Relaxed surfaces of ZrF4 (I4/mmm)

Miller indices refer to the conventional cell with roughly a = 4.1 Å, c = 7.8 Å. A slab's termination, or an adsorbate's site, needn't be the most stable one. Unless it was free, the lattice is the bulk crystal's, which may come from another functional.

A (001) slab (16 F and 4 Zr atoms), relaxed in r2SCAN+rVV10 with the first 8 atoms held:
20
Lattice="4.1362 0 0 0 4.1362 0 0 0 30.4285" pbc="T T F"
F 2.068 0 13.29
F 0 2.068 13.29
Zr 2.068 2.068 13.29
F 0 0 15.196
F 2.068 2.068 15.233
Zr 0 0 17.138
F 2.068 0 17.138
F 0 2.068 17.138
F 0 0 7.566
F 2.068 0 9.423
F 0 2.068 9.423
Zr 0 0 9.468
F 2.068 2.068 11.342
F 0 0 11.425
F 2.068 2.068 19.004
F 0 0 19.086
F 2.068 0 21.006
F 0 2.068 21.006
Zr 2.068 2.068 20.961
F 2.068 2.068 22.863

A (102) slab (64 F and 16 Zr atoms), relaxed in r2SCAN+rVV10 with the first 30 atoms held:
80
Lattice="8.2724 0 0 0 11.2985 0 0 0 26.2962" pbc="T T F"
F 0 1.107 11.739
Zr 2.068 1.107 11.739
F 4.136 1.107 11.739
Zr 6.204 1.107 11.739
F 0 3.919 11.726
F 4.136 3.919 11.726
F 0 6.756 11.739
F 4.136 6.756 11.739
F 0 9.593 11.753
F 4.136 9.593 11.753
Zr 0 5.242 13.148
F 2.068 5.242 13.148
Zr 4.136 5.242 13.148
F 6.204 5.242 13.148
F 2.068 8.054 13.135
F 6.204 8.054 13.135
F 2.068 10.891 13.148
F 6.204 10.891 13.148
F 2.068 2.43 13.162
F 6.204 2.43 13.162
F 0 0.89 14.543
F 4.136 0.89 14.543
F 0 3.728 14.557
F 4.136 3.728 14.557
F 0 6.565 14.57
F 4.136 6.565 14.57
F 0 9.377 14.557
Zr 2.068 9.377 14.557
F 4.136 9.377 14.557
Zr 6.204 9.377 14.557
F 6.894 10.396 6.391
F 6.246 4.447 6.876
F 2.293 5.2 7.212
F 4.394 0.28 7.255
F 1.99 2.345 7.738
Zr 6.031 10.982 7.945
F 6.596 1.664 8.045
Zr 6.362 3.833 8.645
F 4.306 3.585 8.729
Zr 2.238 4.01 8.674
F 0.102 3.863 8.756
F 4.765 9.491 8.785
F 0.093 6.989 8.874
F 7.602 9.691 8.926
F 4.023 6.861 8.977
F 6.23 5.321 9.811
F 6.037 11.276 10.07
F 2.081 5.213 10.212
F 2.041 8.351 10.231
F 2.125 2.514 10.341
Zr 4.105 8.235 10.31
Zr 8.218 8.268 10.29
F 2.081 11.044 10.342
F 6.254 2.579 10.393
F 6.172 8.052 10.463
F 2.036 2.432 15.834
F 2.117 7.905 15.903
Zr 4.081 2.216 16.006
Zr 8.241 2.248 15.986
F 6.262 7.969 15.955
F 6.217 10.738 15.954
F 6.177 2.132 16.065
F 6.218 5.27 16.084
F 1.9 10.506 16.226
F 2.093 5.163 16.485
F 8.159 3.622 17.319
F 3.466 0.792 17.37
F 4.229 3.495 17.422
F 0.629 0.993 17.512
F 4.238 6.62 17.54
Zr 6.374 6.473 17.622
F 0.17 6.898 17.567
Zr 2.225 6.65 17.651
F 2.46 8.82 18.251
Zr 1.895 10.801 18.351
F 6.127 8.138 18.558
F 0.258 10.203 19.041
F 6.429 5.284 19.084
F 2.11 6.037 19.42
F 2.758 0.088 19.906

A (213) slab (64 F and 16 Zr atoms), relaxed in r2SCAN+rVV10 with the first 28 atoms held:
80
Lattice="9.2488 0 0 -1.8498 9.4878 0 0 0 27.003" pbc="T T F"
F 4.624 4.25 11.637
F 3.7 8.994 11.637
Zr 1.85 2.164 12.001
F 6.474 2.164 12.001
Zr 0.925 6.908 12.001
F 5.549 6.908 12.001
F 8.324 0.077 12.365
F 7.399 4.821 12.365
F 0 2.705 12.751
F -0.925 7.449 12.751
F 1.85 0.588 13.137
F 0.925 5.332 13.137
F 2.775 3.246 13.501
Zr 7.399 3.246 13.501
F 1.85 7.99 13.501
Zr 6.474 7.99 13.501
F 4.624 1.159 13.866
F 3.7 5.903 13.866
F 5.549 3.787 14.252
F 4.624 8.531 14.252
F 7.399 1.67 14.638
F 6.474 6.414 14.638
Zr 3.7 4.328 15.002
F 8.324 4.328 15.002
Zr 2.775 9.072 15.002
F 7.399 9.072 15.002
F 0.925 2.241 15.366
F 0 6.985 15.366
F 1.817 4.086 6.544
F 7.502 6.117 7.093
F 6.356 9.276 7.304
F 0.523 1.991 8.111
F -0.441 8.319 8.059
Zr 1.68 3.887 8.402
F 1.121 6.068 8.422
F -0.411 4.254 8.635
F 2.903 2.441 8.661
Zr -0.893 6.313 8.748
Zr 0.01 0.169 8.8
F 4.704 0.152 8.929
F 3.43 4.942 9.04
F 4.635 7.443 9.451
F 5.667 2.789 9.555
F 6.552 5.475 9.586
F 7.543 0.698 9.755
F 7.321 7.851 9.85
Zr 5.524 1.033 10.377
Zr 4.699 5.788 10.437
F 0.949 1.061 10.524
F 1.554 3.665 10.616
F 0.728 8.286 10.63
F -0.171 5.822 10.678
F 3.643 1.644 11.235
F 2.745 6.319 11.214
F 2.831 0.104 15.768
F 1.879 4.916 15.789
F 4.795 5.414 16.325
F 3.896 2.949 16.373
F 3.07 7.571 16.387
F 5.525 0.686 16.479
Zr 0.95 0.715 16.626
Zr -0.075 5.447 16.566
F 8.18 1.049 17.248
F 6.552 3.384 17.153
F 7.321 5.76 17.417
F -1.043 8.447 17.448
F -0.011 3.792 17.552
F 1.195 6.293 17.963
F 1.77 1.595 18.074
Zr 6.464 1.578 18.203
Zr 5.518 4.922 18.255
F 1.721 8.794 18.342
F 5.036 6.982 18.368
F 3.503 5.168 18.581
Zr 2.944 7.348 18.601
F 5.066 2.916 18.944
F 4.101 9.244 18.892
F 7.517 1.959 19.699
F 6.371 5.118 19.91
F 2.807 7.149 20.459

A (105) slab (64 F and 16 Zr atoms), relaxed in r2SCAN+rVV10 with the first 26 atoms held:
80
Lattice="8.2724 0 0 -2.0681 11.0332 0 0 0 26.5401" pbc="T T F"
F 2.068 7.834 11.484
F 6.204 7.834 11.484
F 2.068 1.342 11.828
F 6.204 1.342 11.828
F 0 5.883 12.171
F 4.136 5.883 12.171
Zr 0 10.437 12.549
F 2.068 10.437 12.549
Zr 4.136 10.437 12.549
F 6.204 10.437 12.549
F 2.068 3.958 12.927
F 6.204 3.958 12.927
F 0 8.499 13.27
F 4.136 8.499 13.27
F 0 2.006 13.613
F 4.136 2.006 13.613
Zr 0 6.56 13.991
F 2.068 6.56 13.991
Zr 4.136 6.56 13.991
F 6.204 6.56 13.991
F 2.068 0.081 14.369
F 6.204 0.081 14.369
F 0 4.622 14.713
F 4.136 4.622 14.713
F 2.068 9.163 15.056
F 6.204 9.163 15.056
F -1.108 10.628 6.605
F 5.027 1.183 7.092
F 6.114 6.595 7.866
F 2.043 6.433 7.999
F 5.05 10.892 8.207
F 3.063 0.096 8.267
F 0.327 8.681 8.435
Zr -0.914 10.449 8.458
Zr 5.196 0.25 8.711
F 2.706 9.213 8.858
F 6.137 8.915 9.108
F 2.476 2.887 9.305
F 6.088 2.161 9.396
Zr 1.695 7.46 9.536
F 0.721 0.898 9.626
Zr 5.915 6.995 9.711
F 3.908 7.087 9.724
F -0.246 6.766 9.83
F 5.997 4.96 10.138
F 4.257 0.753 10.354
F 1.884 5.301 10.408
F -0.054 9.82 10.642
F 4.243 10.162 10.599
F -0.17 3.286 10.96
Zr 1.899 3.395 11.047
Zr 6.011 3.222 11.157
F 4.034 3.39 11.225
F 2.17 2.574 15.315
Zr 0.193 2.743 15.383
Zr 4.305 2.569 15.493
F 6.374 2.678 15.58
F -0.107 6.836 15.941
F 4.19 7.177 15.898
F 4.321 0.664 16.132
F 1.948 5.211 16.186
F 0.207 1.004 16.402
F 4.382 10.232 16.711
F 0.228 9.91 16.817
Zr -1.779 10.002 16.829
F 5.484 5.067 16.914
Zr 2.441 9.537 17.004
F 0.116 3.803 17.144
F 3.728 3.077 17.235
F 6.271 8.082 17.432
F 1.43 7.784 17.682
Zr 1.008 5.714 17.829
Zr 5.05 6.548 18.082
F 3.809 8.317 18.105
F 3.142 5.868 18.273
F -0.914 6.106 18.333
F 2.093 10.564 18.541
F 6.294 10.403 18.674
F 1.177 4.781 19.449
F 5.244 6.37 19.935
